Relaxed structures from a DFT study of interstitial H in amorphous In-Ga-Zn oxide (In:Ga:Zn = 5:1:3)

They can include metastable forms and reference structures, such as a clean host or a free molecule. Learned potentials proposed many of the starting structures, and made any amorphous part.

A periodic cell (Ga8HIn40O96Zn24, charge -1), relaxed in r2SCAN:
169
Lattice="12.9703 0 0 0 12.9703 0 0 0 12.9703" pbc="T T T"
In 3.798 4.89 0.078
Ga 4.814 8.272 0.053
O 11.658 9.7 0.078
O 7.702 0.969 0.27
O 10.717 3.405 0.321
O 3.44 9.451 0.277
O 3.76 2.724 0.492
O 12.794 12.21 0.503
In 6.119 2.818 0.842
O 5.477 12.027 0.762
Zn 0.822 0.775 0.92
O 0.825 7.672 0.89
O 9.196 11.278 0.909
In 9.119 2.27 1.006
O 9.705 8.048 1.247
O 5.559 4.953 1.382
O 0.746 2.671 1.519
In 7.42 12.259 1.471
In 7.272 6.235 1.598
O 5.761 7.804 1.61
In 11.061 12.188 1.571
O 12.184 5.642 1.725
Zn 12.024 3.679 1.841
In 12.752 9.325 1.82
O 9.243 5.46 1.857
O 10.449 1.071 2.014
O 2.851 4.964 2.009
O 2.489 0.425 2.163
Zn 3.039 9.416 2.166
In 2.809 2.699 2.349
O 5.188 1.745 2.437
O 7.728 2.994 2.418
In 9.225 9.711 2.373
O 1.403 10.388 2.377
In 4.451 12.604 2.446
In 1.155 6.323 2.55
In 10.611 6.81 2.83
O 7.338 10.471 2.884
O 11.122 10.549 2.904
In 4.602 6.093 3.018
O 2.863 7.606 3.001
Zn 5.839 9.222 3.149
O 4.305 10.527 3.244
O 7.912 0.197 3.305
O 12.396 7.888 3.357
In 1.374 12.097 3.437
O 11.034 3.377 3.546
O 12.457 12.892 3.546
In 8.875 4.364 3.697
O 7.092 5.754 3.673
Zn 11.158 1.483 3.795
O 9.206 8.227 3.811
In 6.709 1.816 3.921
O 0.841 4.815 3.993
O 2.804 2.67 4.412
O 5.281 7.819 4.394
O 5.221 12.89 4.376
Zn 12.013 4.639 4.681
O 10.259 5.736 4.68
In 7.745 11.719 4.726
O 3.744 5.536 4.847
Ga 2.309 4.375 5.014
In 11.515 11.619 4.981
O 8.208 3.004 5.079
In 3.187 7.779 5.081
Ga 12.716 8.449 5.119
O 0.181 10.245 5.109
O 2.539 12.327 5.131
Zn 6.815 6.897 5.234
In 4.561 11.125 5.387
O 10.673 0.667 5.513
Ga 9.448 8.869 5.481
O 9.605 10.752 5.469
In 3.76 1.181 5.595
O 1.106 7.346 5.555
O 5.664 2.232 5.746
O 6.525 10.376 5.683
O 11.098 8.249 6.084
O 3.123 9.75 6.052
Zn 9.259 1.895 6.333
O 8.091 0.021 6.41
Zn 6.848 3.761 6.372
O 8.026 8.071 6.429
O 12.263 5.187 6.532
In 1.53 11.139 6.59
O 6.348 5.581 6.71
O 2.072 4.503 6.832
H 0.057 2.032 6.94
In 10.563 6.338 6.857
O 12.667 12.073 6.944
O 4.912 12.561 7.007
Zn 11.767 0.959 7.136
O 3.377 7.231 7.068
In 6.488 0.952 7.331
Ga 7.062 9.518 7.252
O 2.71 1.25 7.368
Zn 9.29 11.889 7.426
In 1.247 6.429 7.505
O 7.794 2.55 7.617
In 4.317 5.521 7.553
O 10.6 2.681 7.794
In 12.485 3.641 7.93
O 9.17 5.36 7.968
Zn 2.611 3.021 8.134
O 4.509 3.579 8.142
In 3.349 9.044 8.102
O 8.548 10.282 8.12
O 1.147 8.541 8.159
O 5.519 9.429 8.155
O 2.677 11.214 8.426
O 10.642 12.757 8.497
In 7.318 6.145 8.561
Zn 12.224 11.517 8.729
In 3.86 0.063 8.754
O 11.008 7.508 8.887
In 9.025 3.404 9.087
O 12.768 5.495 9.07
O 2.535 5.769 9.211
O 5.34 6.669 9.186
O 5.87 1.006 9.326
O 1.028 3.177 9.307
In 9.657 9.02 9.342
O 7.84 7.891 9.579
O 7.182 4.306 9.721
In 12.954 8.38 9.831
O 11.575 10.038 9.79
In 5.318 3.081 9.945
Zn 5.536 8.564 9.878
O 3.184 1.6 10.023
Zn 11.06 5.939 10.016
O 0.597 12.196 10.122
Ga 10.429 0.565 10.184
In 0.973 1.302 10.202
O 3.567 9.021 10.168
O 8.901 1.559 10.294
Ga 1.157 5.133 10.405
O 11.862 1.669 10.459
Zn 3.932 6.202 10.478
In 2.473 10.792 10.542
O 10.069 4.43 10.659
In 7.185 0.742 11.128
O 3.967 12.114 11.149
O 0.79 6.973 11.157
O 5.037 4.685 11.319
O 7.218 11.68 11.35
O 0.957 9.707 11.368
Zn 11.438 3.204 11.46
Zn 7.661 8.107 11.529
O 9.265 9.253 11.47
O 10.519 12.217 11.46
Zn 6.916 4.942 11.551
O 2.363 4.41 11.653
In 12.375 11.174 11.667
O 5.634 1.973 11.806
O 12.812 4.496 11.803
O 5.977 9.066 11.797
Zn 8.967 11.166 11.888
In 3.677 1.145 12.019
O 10.886 6.74 11.968
Zn 5.463 11.065 11.995
O 1.568 1.359 12.202
O 3.753 6.924 12.326
Zn 2.017 8.184 12.328
O 7.789 6.454 12.481
Ga 10.455 8.41 12.605
Zn 1.188 3.324 12.681
In 9.576 5.133 12.695
O 7.862 3.733 12.775
Zn 12.709 6.264 12.789

A periodic cell (Ga8HIn40O96Zn24, charge -1), relaxed in HSE06:
169
Lattice="12.9703 0 0 0 12.9703 0 0 0 12.9703" pbc="T T T"
In 3.802 4.87 0.063
Ga 4.809 8.25 0.056
O 11.682 9.696 0.076
O 7.715 0.954 0.266
O 10.694 3.402 0.32
O 3.432 9.409 0.297
O 3.757 2.711 0.499
O 12.768 12.236 0.477
In 6.127 2.808 0.83
O 5.549 11.936 0.839
Zn 0.842 0.77 0.891
O 0.806 7.681 0.894
O 9.199 11.273 0.921
In 9.114 2.263 1.004
O 9.749 8.065 1.264
O 5.535 4.941 1.406
O 0.726 2.677 1.499
In 7.457 12.274 1.516
In 7.26 6.185 1.628
O 5.74 7.766 1.62
In 11.064 12.182 1.564
O 12.183 5.648 1.732
Zn 12.006 3.69 1.834
In 12.746 9.325 1.836
O 9.253 5.464 1.852
O 10.403 1.035 2.022
O 2.812 4.992 1.955
O 2.491 0.437 2.158
Zn 3.021 9.443 2.178
In 2.74 2.742 2.313
O 5.276 1.694 2.384
O 7.76 3 2.422
In 9.246 9.707 2.385
O 1.378 10.414 2.378
In 4.455 12.618 2.416
In 1.136 6.339 2.545
In 10.614 6.808 2.833
In 4.533 6.157 2.948
O 7.384 10.458 2.929
O 11.129 10.558 2.896
O 2.824 7.63 3.016
Zn 5.846 9.238 3.145
O 4.309 10.538 3.244
O 7.885 0.179 3.362
O 12.402 7.884 3.364
In 1.377 12.122 3.426
O 11.047 3.359 3.544
O 12.459 12.88 3.555
In 8.907 4.362 3.702
O 7.176 5.748 3.692
Zn 11.141 1.463 3.789
O 9.256 8.23 3.817
In 6.73 1.833 3.908
O 0.858 4.831 3.986
O 2.831 2.712 4.356
O 5.273 7.818 4.37
O 5.12 12.927 4.359
Zn 12.035 4.622 4.675
O 10.296 5.722 4.67
O 3.747 5.571 4.776
In 7.793 11.694 4.762
Ga 2.336 4.408 4.994
In 11.527 11.61 4.985
O 8.228 3.006 5.079
In 3.196 7.773 5.09
Ga 12.712 8.421 5.132
O 0.154 10.214 5.131
O 2.499 12.323 5.133
Zn 6.784 6.878 5.225
In 4.545 11.148 5.365
O 10.669 0.649 5.512
In 3.764 1.21 5.52
Ga 9.457 8.847 5.494
O 9.63 10.732 5.479
O 1.115 7.343 5.582
O 5.684 2.233 5.723
O 6.507 10.416 5.699
O 11.095 8.205 6.097
O 3.132 9.757 6.052
Zn 9.254 1.889 6.345
O 8.094 0.01 6.442
Zn 6.861 3.766 6.359
O 8.002 8.088 6.407
O 12.268 5.139 6.538
In 1.517 11.117 6.567
O 6.334 5.58 6.73
O 2.144 4.547 6.813
In 10.587 6.3 6.855
O 12.666 12.05 6.944
H 0.056 2.03 6.958
O 4.927 12.562 6.988
Zn 11.765 0.939 7.126
O 3.409 7.243 7.072
Ga 7.057 9.527 7.244
In 6.482 0.958 7.318
O 2.744 1.318 7.277
In 1.272 6.429 7.514
Zn 9.283 11.878 7.467
O 7.779 2.556 7.629
In 4.324 5.538 7.601
O 10.587 2.682 7.811
O 9.164 5.361 7.943
In 12.462 3.625 7.952
Zn 2.606 3.046 8.126
In 3.357 9.06 8.094
O 8.558 10.251 8.124
O 4.499 3.606 8.201
O 1.167 8.528 8.165
O 5.528 9.407 8.156
O 2.657 11.245 8.412
O 10.643 12.762 8.508
In 3.814 0.098 8.644
In 7.327 6.153 8.555
Zn 12.219 11.522 8.74
O 11.02 7.504 8.902
In 9.024 3.407 9.087
O 12.774 5.482 9.064
O 2.529 5.781 9.214
O 5.356 6.662 9.218
O 5.851 1.023 9.307
O 1.016 3.153 9.289
In 9.664 8.998 9.353
O 7.873 7.858 9.598
O 7.207 4.328 9.73
In 12.969 8.401 9.822
O 11.575 10.025 9.787
In 5.407 3.088 9.929
Zn 5.517 8.571 9.889
O 3.105 1.489 9.985
Zn 11.08 5.947 10.042
O 3.568 9.076 10.146
O 0.574 12.201 10.13
Ga 10.415 0.566 10.193
In 0.935 1.294 10.206
O 8.879 1.549 10.288
Ga 1.149 5.162 10.409
O 11.839 1.675 10.476
Zn 3.938 6.162 10.489
In 2.482 10.834 10.536
O 10.052 4.443 10.661
In 7.174 0.725 11.127
O 0.772 6.991 11.15
O 5.05 4.65 11.325
O 0.972 9.731 11.341
O 7.21 11.677 11.332
O 3.929 12.1 11.302
O 10.514 12.199 11.442
Zn 11.418 3.225 11.458
Zn 7.666 8.098 11.54
O 9.272 9.246 11.478
O 2.361 4.425 11.638
Zn 6.919 4.958 11.565
In 12.371 11.166 11.662
O 5.624 1.956 11.792
O 12.805 4.509 11.797
O 5.974 9.044 11.809
Zn 8.956 11.162 11.898
In 3.658 1.162 11.975
O 10.873 6.739 11.988
Zn 5.47 11.065 12.037
O 1.561 1.397 12.186
O 3.762 6.902 12.321
Zn 2.005 8.202 12.334
O 7.784 6.451 12.519
Ga 10.466 8.418 12.613
Zn 1.176 3.336 12.655
In 9.566 5.136 12.707
O 7.844 3.732 12.79
Zn 12.699 6.278 12.791

A periodic cell (Ga8HIn40O96Zn24, charge -1), relaxed in r2SCAN:
169
Lattice="12.9703 0 0 0 12.9703 0 0 0 12.9703" pbc="T T T"
O 11.725 9.643 0.049
Ga 4.906 8.271 0.104
O 7.759 0.971 0.226
O 10.848 3.469 0.213
In 3.68 4.999 0.176
O 3.377 2.843 0.298
O 3.564 9.475 0.374
O 12.787 12.151 0.495
In 6.196 2.882 0.776
O 5.527 12.019 0.753
Zn 0.796 0.719 0.937
In 9.186 2.308 0.919
O 9.183 11.23 0.866
O 0.986 7.804 1.046
O 9.752 7.992 1.181
O 5.572 4.954 1.332
In 7.457 12.27 1.449
In 11.025 12.19 1.507
O 0.74 2.591 1.57
In 7.308 6.219 1.583
O 5.859 7.816 1.649
O 12.299 5.654 1.721
Zn 12.101 3.689 1.807
O 9.277 5.421 1.825
In 12.78 9.417 1.845
O 10.43 1.075 1.966
O 2.482 0.403 2.144
O 2.96 4.952 2.205
O 5.069 1.873 2.273
In 2.881 2.645 2.335
Zn 3.064 9.398 2.251
In 9.232 9.65 2.308
O 7.735 2.965 2.355
O 1.462 10.434 2.414
In 4.422 12.564 2.371
In 1.226 6.39 2.657
In 10.647 6.78 2.792
O 7.393 10.463 2.89
O 11.094 10.558 2.862
In 4.709 6.062 3.122
O 2.966 7.598 3.087
Zn 5.887 9.236 3.216
O 7.796 0.215 3.297
O 12.367 7.922 3.328
O 4.356 10.541 3.265
O 11.044 3.374 3.465
In 1.386 12.116 3.525
O 12.462 12.895 3.467
In 8.914 4.302 3.648
O 7.051 5.709 3.646
Zn 11.209 1.485 3.752
O 9.214 8.17 3.76
In 6.6 1.851 3.851
O 0.851 4.922 4.104
O 5.069 0.057 4.282
O 2.786 2.674 4.386
O 5.327 7.819 4.454
O 10.29 5.686 4.648
Zn 12.008 4.59 4.693
In 7.814 11.715 4.705
In 11.484 11.622 4.912
O 8.189 2.977 5.018
Ga 2.368 4.362 4.985
O 3.797 5.559 4.989
Ga 12.651 8.51 5.077
O 0.154 10.288 5.064
Zn 6.88 6.873 5.217
In 3.242 7.807 5.167
O 2.491 12.318 5.247
O 10.582 0.569 5.377
Ga 9.467 8.826 5.433
O 9.595 10.701 5.45
In 4.538 11.225 5.366
O 1.101 7.471 5.488
In 3.717 1.242 5.618
O 5.645 2.312 5.686
O 6.501 10.436 5.655
O 3.2 9.757 6.036
O 11.09 8.193 6.067
Zn 9.217 1.856 6.253
Zn 6.912 3.808 6.339
O 8.07 -0.001 6.42
O 8.032 8.054 6.37
O 12.238 5.146 6.662
O 6.316 5.607 6.663
In 1.469 11.052 6.697
O 2.108 4.485 6.816
In 10.451 6.233 6.84
O 12.589 12.08 6.938
O 4.897 12.69 6.931
In 12.706 3.044 6.979
Zn 11.482 0.726 7.18
In 1.077 6.285 7.193
O 3.123 7.191 7.234
Ga 7.041 9.488 7.169
In 6.469 1.013 7.29
O 2.677 1.438 7.373
In 4.305 5.51 7.421
Zn 9.161 11.809 7.467
O 7.769 2.549 7.592
O 10.595 2.458 7.662
O 8.944 5.107 7.664
O 4.571 3.592 8.105
In 3.389 9.13 8.076
O 1.162 9.393 8.091
O 5.521 9.357 8.095
O 8.495 10.181 8.124
Zn 2.617 3.182 8.348
O 2.866 11.409 8.41
In 7.308 6.084 8.54
O 10.536 12.547 8.581
In 3.843 0.256 8.691
Zn 12.17 11.32 8.672
O 10.587 7.184 8.752
O 0.686 2.922 8.88
In 9.052 3.358 9.019
O 0.246 6.548 9.024
O 5.303 6.63 9.103
O 5.826 1.049 9.323
In 9.614 8.883 9.304
O 2.72 5.186 9.573
O 7.72 7.842 9.591
H 0.106 3.773 9.71
O 7.167 4.285 9.757
In 0.265 8.522 9.755
Zn 5.566 8.534 9.844
O 11.563 9.829 9.762
In 5.316 3.116 9.941
O 3.084 1.75 10.028
Zn 11.302 5.889 9.967
O 0.528 12.138 10.015
In 0.841 1.23 10.086
O 3.571 9.061 10.14
Ga 10.357 0.462 10.215
O 8.863 1.514 10.256
In 2.497 10.902 10.418
O 12.718 4.434 10.515
Ga 1.252 5.609 10.535
Zn 4.114 6.152 10.51
O 11.784 1.533 10.582
O 10.024 4.466 10.57
In 7.141 0.728 11.127
O 3.949 12.164 11.225
Zn 11.371 3.198 11.322
O 7.197 11.658 11.316
O 0.898 7.253 11.352
O 9.306 9.15 11.447
O 1.061 9.846 11.395
O 4.984 4.598 11.453
Zn 7.663 8.089 11.542
O 10.489 12.104 11.476
Zn 6.902 4.935 11.563
In 12.379 11.156 11.645
O 5.994 9.064 11.787
Zn 8.921 11.06 11.849
O 5.583 1.958 11.856
In 3.609 1.149 11.98
O 11.1 6.656 11.981
Zn 5.441 11.056 11.996
O 1.439 1.308 12.114
O 3.844 6.948 12.321
O 1.587 4.991 12.413
Zn 2.121 8.408 12.441
O 7.811 6.427 12.468
Ga 10.56 8.337 12.55
In 9.628 5.17 12.62
Zn 1.363 3.163 12.738
O 7.952 3.725 12.721
Zn 12.967 6.399 12.949

A periodic cell (Ga8HIn40O96Zn24, charge -1), relaxed in HSE06:
169
Lattice="12.9703 0 0 0 12.9703 0 0 0 12.9703" pbc="T T T"
O 11.761 9.636 0.043
Ga 4.901 8.248 0.101
O 7.754 0.974 0.239
O 10.829 3.459 0.22
In 3.687 4.989 0.159
O 3.384 2.839 0.289
O 3.561 9.439 0.387
O 12.761 12.194 0.472
In 6.204 2.865 0.773
O 5.577 11.973 0.811
Zn 0.828 0.725 0.912
In 9.182 2.301 0.932
O 9.204 11.237 0.883
O 0.977 7.798 1.053
O 9.806 8.007 1.193
O 5.566 4.93 1.329
In 11.049 12.188 1.54
In 7.493 12.276 1.474
O 0.752 2.599 1.569
In 7.291 6.175 1.59
O 12.305 5.649 1.728
O 5.837 7.774 1.653
Zn 12.097 3.686 1.813
O 9.273 5.427 1.832
In 12.772 9.393 1.862
O 10.381 1.043 1.99
O 2.488 0.399 2.146
O 2.96 4.973 2.172
O 5.079 1.873 2.26
In 2.89 2.652 2.317
Zn 3.045 9.41 2.258
In 9.254 9.645 2.314
O 7.744 2.962 2.363
O 1.434 10.446 2.405
In 4.423 12.564 2.356
In 1.231 6.383 2.647
In 10.651 6.772 2.798
O 7.431 10.449 2.91
O 11.107 10.547 2.856
In 4.685 6.099 3.093
O 2.937 7.611 3.105
Zn 5.891 9.246 3.204
O 7.744 0.198 3.33
O 12.371 7.906 3.339
O 4.355 10.547 3.259
O 11.049 3.361 3.468
In 1.382 12.122 3.515
O 12.455 12.872 3.473
O 7.058 5.699 3.644
In 8.921 4.304 3.655
Zn 11.189 1.47 3.764
In 6.599 1.862 3.843
O 9.241 8.163 3.752
O 0.867 4.944 4.111
O 5.007 0.072 4.265
O 2.809 2.705 4.354
O 5.317 7.826 4.437
O 10.301 5.671 4.644
Zn 12.025 4.582 4.693
In 7.838 11.703 4.725
O 3.805 5.581 4.949
In 11.492 11.604 4.925
O 8.191 2.982 5.017
Ga 2.388 4.382 4.977
Ga 12.644 8.486 5.088
O 0.136 10.261 5.073
Zn 6.847 6.861 5.214
In 3.243 7.806 5.174
O 2.462 12.306 5.241
In 4.526 11.237 5.348
O 10.563 0.535 5.374
Ga 9.465 8.808 5.427
O 9.604 10.681 5.431
O 1.105 7.483 5.529
In 3.715 1.253 5.57
O 5.651 2.3 5.668
O 6.49 10.47 5.664
O 3.213 9.763 6.035
O 11.076 8.163 6.065
Zn 9.201 1.859 6.269
Zn 6.898 3.804 6.333
O 8.008 8.069 6.342
O 8.065 12.961 6.442
O 12.252 5.14 6.672
O 6.304 5.605 6.679
In 1.462 11.034 6.685
O 2.171 4.529 6.81
In 10.469 6.21 6.847
O 12.588 12.05 6.933
O 4.893 12.702 6.902
In 12.677 3.029 6.993
Zn 11.481 0.715 7.151
In 1.093 6.279 7.203
O 3.15 7.208 7.232
Ga 7.04 9.496 7.156
In 6.46 1.009 7.279
O 2.696 1.487 7.31
In 4.306 5.525 7.452
Zn 9.149 11.81 7.503
O 7.733 2.554 7.606
O 10.556 2.453 7.679
O 8.943 5.117 7.665
O 4.564 3.615 8.142
In 3.405 9.148 8.069
O 1.197 9.415 8.099
O 5.533 9.355 8.094
O 8.51 10.157 8.115
Zn 2.603 3.195 8.338
O 2.857 11.446 8.411
In 7.314 6.087 8.54
In 3.815 0.293 8.617
O 10.541 12.561 8.575
O 10.577 7.169 8.748
Zn 12.168 11.334 8.687
O 0.676 2.926 8.887
In 9.045 3.357 9.011
O 0.264 6.584 9.015
O 5.319 6.631 9.119
O 5.804 1.047 9.309
In 9.623 8.868 9.305
O 2.702 5.206 9.566
O 7.74 7.825 9.598
H 0.097 3.797 9.72
In 0.289 8.546 9.746
O 11.569 9.807 9.739
O 7.185 4.299 9.763
Zn 5.567 8.543 9.846
In 5.379 3.114 9.922
O 3.032 1.687 9.992
Zn 11.277 5.898 9.988
O 0.512 12.155 10.026
In 0.815 1.238 10.093
O 3.588 9.106 10.122
Ga 10.353 0.465 10.21
O 8.845 1.498 10.254
In 2.516 10.931 10.41
O 12.707 4.456 10.504
Ga 1.241 5.636 10.526
Zn 4.12 6.12 10.504
O 11.766 1.542 10.593
O 10.001 4.464 10.582
In 7.139 0.716 11.134
Zn 11.351 3.211 11.316
O 0.886 7.272 11.347
O 7.201 11.662 11.332
O 3.919 12.151 11.331
O 4.99 4.57 11.441
O 9.321 9.139 11.449
O 1.076 9.872 11.368
O 10.496 12.08 11.433
Zn 7.674 8.078 11.546
Zn 6.904 4.929 11.577
In 12.388 11.161 11.651
O 5.585 1.947 11.843
O 5.999 9.047 11.802
In 3.601 1.169 11.935
Zn 8.933 11.056 11.862
O 11.091 6.647 11.997
Zn 5.448 11.058 12.033
O 1.442 1.34 12.101
O 3.861 6.925 12.31
O 1.593 5.002 12.392
Zn 2.103 8.424 12.444
O 7.815 6.42 12.491
In 9.623 5.166 12.637
Ga 10.581 8.342 12.551
Zn 1.369 3.182 12.747
O 7.946 3.724 12.743
Zn 0.001 6.395 12.948

A periodic cell (Ga8In40O96Zn24), relaxed in r2SCAN:
168
Lattice="12.9703 0 0 0 12.9703 0 0 0 12.9703" pbc="T T T"
O 11.699 9.633 0.049
Ga 4.828 8.244 0.052
In 3.579 5.004 0.164
O 7.716 1.006 0.27
O 3.327 2.857 0.298
O 10.834 3.509 0.269
O 3.507 9.467 0.314
O 12.777 12.117 0.53
In 6.159 2.905 0.804
O 5.506 12.016 0.763
O 9.196 11.296 0.893
Zn 0.804 0.68 0.96
In 9.167 2.316 0.952
O 0.966 7.794 1.034
O 9.685 8.029 1.232
O 5.517 4.987 1.349
In 7.434 12.278 1.467
O 0.71 2.565 1.601
In 7.271 6.267 1.613
O 5.791 7.835 1.614
In 11.035 12.244 1.58
O 12.282 5.678 1.789
In 12.778 9.452 1.818
Zn 12.097 3.71 1.856
O 9.26 5.473 1.892
O 10.479 1.156 2.005
O 2.469 0.395 2.18
O 2.881 4.954 2.194
Zn 3.067 9.402 2.196
O 5.059 1.882 2.299
In 2.853 2.64 2.338
In 9.251 9.722 2.344
O 7.735 3.014 2.387
O 1.471 10.426 2.416
In 4.407 12.563 2.384
In 1.195 6.423 2.704
In 10.63 6.843 2.842
O 7.384 10.502 2.903
O 11.12 10.591 2.879
In 4.678 6.068 3.105
O 2.986 7.596 3.061
Zn 5.88 9.256 3.154
O 7.892 0.243 3.296
O 12.36 7.98 3.33
O 4.34 10.537 3.269
O 12.47 12.941 3.523
O 11.077 3.448 3.554
In 1.377 12.078 3.566
In 8.913 4.361 3.696
O 7.072 5.755 3.666
Zn 11.249 1.556 3.789
In 6.666 1.86 3.847
O 9.226 8.259 3.819
O 0.849 4.979 4.227
O 5.172 0.029 4.272
O 2.78 2.661 4.39
O 5.363 7.844 4.432
O 10.284 5.771 4.725
In 7.813 11.768 4.73
Zn 11.993 4.663 4.772
Ga 2.387 4.334 5.013
O 3.824 5.538 4.984
Ga 12.679 8.636 5.044
O 0.197 10.405 5.049
O 8.251 3.012 5.061
In 3.304 7.899 5.115
In 11.54 11.793 5.071
Zn 6.954 6.969 5.206
O 2.548 12.349 5.243
O 1.145 7.58 5.382
In 4.598 11.225 5.381
Ga 9.517 8.958 5.463
O 9.659 10.834 5.479
O 10.835 0.85 5.59
In 3.804 1.229 5.563
O 5.701 2.322 5.663
O 6.564 10.448 5.686
O 3.234 9.799 6.045
O 11.146 8.307 6.089
Zn 9.31 1.94 6.337
Zn 6.911 3.825 6.328
O 8.154 0.086 6.417
O 8.122 8.121 6.418
O 6.414 5.661 6.647
O 12.203 5.185 6.713
In 1.514 11.104 6.724
O 2.155 4.506 6.85
In 10.439 6.403 6.878
In 1.158 6.35 7.019
O 12.659 12.143 6.973
O 4.996 12.66 6.951
O 3.194 7.223 7.154
Ga 7.091 9.545 7.23
In 6.513 1.046 7.299
In 4.372 5.539 7.301
Zn 11.837 0.997 7.365
O 2.91 1.49 7.351
Zn 9.253 11.937 7.513
O 7.789 2.612 7.614
O 10.564 2.662 7.849
O 9.06 5.266 7.881
O 4.677 3.667 8.071
In 3.387 9.14 8.071
O 1.166 9.421 8.058
O 5.546 9.351 8.106
O 8.549 10.291 8.144
O 0.379 2.054 8.218
In 12.264 3.779 8.238
Zn 2.696 3.176 8.27
O 2.876 11.435 8.423
In 7.278 6.131 8.571
O 10.624 12.734 8.589
In 3.9 0.245 8.705
Zn 12.173 11.41 8.691
O 10.823 7.353 8.831
O 0.494 6.584 8.874
In 8.943 3.406 9.14
O 5.254 6.641 9.116
O 5.833 1.104 9.334
In 9.628 8.972 9.34
O 7.773 7.876 9.59
O 2.646 4.896 9.655
In 0.171 8.495 9.658
O 7.115 4.351 9.806
O 11.55 9.922 9.76
In 5.288 3.158 9.948
Zn 5.505 8.538 9.86
O 3.001 1.783 9.988
In 0.824 1.219 10.084
Zn 11.035 5.994 10.128
O 3.542 9.066 10.127
O 0.527 12.129 10.068
O 12.528 4.5 10.197
Ga 10.382 0.547 10.263
O 8.845 1.545 10.319
Ga 1.137 5.561 10.434
Zn 4.02 6.049 10.441
In 2.458 10.896 10.422
O 11.8 1.638 10.662
O 9.919 4.491 10.697
In 7.114 0.745 11.164
O 3.937 12.19 11.178
O 0.734 7.19 11.291
O 1.02 9.791 11.347
Zn 11.398 3.315 11.384
O 7.182 11.678 11.358
O 4.941 4.606 11.484
Zn 7.64 8.124 11.541
O 9.281 9.192 11.479
O 10.494 12.152 11.481
Zn 6.845 4.981 11.623
In 12.359 11.137 11.656
O 5.948 9.055 11.771
In 3.577 1.174 11.947
O 5.545 1.978 11.864
Zn 8.929 11.118 11.879
Zn 5.411 11.063 12
O 1.427 1.272 12.125
O 11.008 6.66 12.07
O 1.404 4.93 12.348
O 3.731 6.93 12.261
Zn 2.034 8.361 12.373
O 7.768 6.469 12.504
Ga 10.496 8.357 12.604
In 9.561 5.185 12.732
Zn 1.303 3.118 12.759
O 7.898 3.751 12.769
Zn 12.933 6.375 12.966
